Relaxed surfaces of TiMgB4 (P6/mmm)

Miller indices refer to the conventional cell with roughly a = 3.0 Å, c = 13.5 Å. A slab's termination, or an adsorbate's site, needn't be the most stable one. Unless it was free, the lattice is the bulk crystal's, which may come from another functional.

A (0001) slab (16 B, 4 Mg and 4 Ti atoms), relaxed in r2SCAN with the first 10 atoms held:
24
Lattice="3.0392 0 0 0 5.2641 0 0 0 28.2584" pbc="T T F"
B 1.52 0.877 12.682
B 0 1.755 12.682
B 0 3.509 12.682
B 1.52 4.387 12.682
Ti 0 0 14.292
Ti 1.52 2.632 14.292
B 1.52 0.877 15.886
B 0 1.755 15.886
B 0 3.509 15.886
B 1.52 4.387 15.886
Mg 0 0 7.542
B 1.52 0.92 9.108
B 0 1.767 9.116
B 0 3.497 9.116
B 1.52 4.344 9.108
Mg 1.52 2.632 10.845
Mg 0 0 10.853
Ti 0 0 17.504
Ti 1.52 2.632 17.502
B 1.52 0.866 19.057
B 0 1.733 19.067
B 0 3.531 19.067
B 1.52 4.399 19.057
Mg 1.52 2.632 20.691

A (0001) slab (8 B, 2 Mg and 2 Ti atoms), relaxed in r2SCAN with the first 4 atoms held:
12
Lattice="3.0392 0 0 -1.5196 2.632 0 0 0 26.4394" pbc="T T F"
Ti 0 0 12.148
B 1.52 0.877 13.758
B 0 1.755 13.758
Mg 0 0 15.577
B 1.52 0.877 7.399
B 0 1.755 7.399
Ti 0 0 8.891
B 1.52 0.877 10.544
B 0 1.755 10.544
B 1.52 0.877 17.329
B 0 1.755 17.329
Mg 0 0 19.034
